Relaxed crystal structures

RuP4 (C2/m), relaxed in r2SCAN:
{"group": "C2/m", "cell": {"a": 9.657, "b": 3.671, "c": 4.73, "beta": 107.37}, "sites": [["Ru", "2a", 0, 0, 0], ["P", "4i", 0.4396, 0, 0.2584], ["P", "4i", 0.2292, 0, 0.3414]]}

RuP2S2 (Cmce), relaxed in r2SCAN:
{"group": "Cmce", "cell": {"a": 3.707, "b": 9.059, "c": 9.783}, "sites": [["Ru", "4a", 0, 0, 0], ["P", "8f", 0, 0.1761, 0.1752], ["S", "8f", 0, 0.4022, 0.1226]]}

RuP6S2 (C2/m), relaxed in r2SCAN:
{"group": "C2/m", "cell": {"a": 11.374, "b": 3.562, "c": 9.766, "beta": 125.1}, "sites": [["Ru", "2a", 0, 0, 0], ["P", "4i", 0.5575, 0, 0.1907], ["P", "4i", 0.2293, 0, 0.0588], ["P", "4i", 0.7687, 0, 0.4383], ["S", "4i", 0.4265, 0, 0.287]]}

RuP8 (C2/m), relaxed in r2SCAN:
{"group": "C2/m", "cell": {"a": 15.827, "b": 3.455, "c": 5.908, "beta": 97.75}, "sites": [["Ru", "2a", 0, 0, 0], ["P", "4i", 0.5906, 0, 0.9053], ["P", "4i", 0.0517, 0, 0.3889], ["P", "4i", 0.6293, 0, 0.5516], ["P", "4i", 0.7226, 0, 0.092]]}

RuP8 (C2/m), relaxed in r2SCANh:
{"group": "C2/m", "cell": {"a": 15.789, "b": 3.447, "c": 5.894, "beta": 97.84}, "sites": [["Ru", "2a", 0, 0, 0], ["P", "4i", 0.5906, 0, 0.9056], ["P", "4i", 0.0516, 0, 0.3893], ["P", "4i", 0.6289, 0, 0.5522], ["P", "4i", 0.7227, 0, 0.0917]]}

RuP8 (C2/m), relaxed in r2SCAN:
{"group": "C2/m", "cell": {"a": 17.842, "b": 3.581, "c": 4.747, "beta": 91.6}, "sites": [["Ru", "2a", 0, 0, 0], ["P", "4i", 0.5326, 0, 0.3034], ["P", "4i", 0.118, 0, 0.8031], ["P", "4i", 0.6437, 0, 0.5152], ["P", "4i", 0.2197, 0, 0.0971]]}

P2S (Imm2), relaxed in r2SCAN:
{"group": "Imm2", "cell": {"a": 13.546, "b": 6.678, "c": 6.586}, "sites": [["P", "8e", 0.1211, 0.2423, 0], ["P", "4c", 0.2156, 0, 0.1398], ["P", "4c", 0.2061, 0.5, 0.135], ["S", "4d", 0, 0.2533, 0.2046], ["S", "4c", 0.1668, 0, 0.4509]]}

P5S (Imm2), relaxed in r2SCAN:
{"group": "Imm2", "cell": {"a": 13.606, "b": 6.5, "c": 6.672}, "sites": [["P", "8e", 0.1244, 0.2542, 0], ["P", "4c", 0.2045, 0, 0.1557], ["P", "4c", 0.2168, 0.5, 0.1355], ["P", "4d", 0, 0.3243, 0.209], ["S", "4c", 0.1544, 0, 0.4589]]}

P5S (Pm), relaxed in r2SCAN:
{"group": "Pm", "cell": {"a": 6.557, "b": 8.874, "c": 5.009, "beta": 107.92}, "sites": [["P", "2c", 0.254, 0.1824, 0], ["P", "2c", 0.7467, 0.1857, -0.0114], ["P", "2c", 0.0549, 0.3066, 0.2336], ["P", "2c", 0.5415, 0.3296, 0.167], ["P", "1a", 0.4007, 0, 0.3109], ["P", "1a", 0.753, 0, 0.2952], ["S", "1b", 0.9938, 0.5, 0.9604], ["S", "1b", 0.4673, 0.5, 0.8575]]}
